Relaxed crystal structures

As2Te3 (Pnma), relaxed in r2SCAN+rVV10:
{"group": "Pnma", "cell": {"a": 15.525, "b": 3.982, "c": 10.489}, "sites": [["As", "4c", 0.0353, 0.25, 0.1458], ["As", "4c", 0.3885, 0.25, 0.936], ["Te", "4c", 0.0392, 0.25, 0.6757], ["Te", "4c", 0.1879, 0.25, 0.2983], ["Te", "4c", 0.3838, 0.25, 0.5026]]}
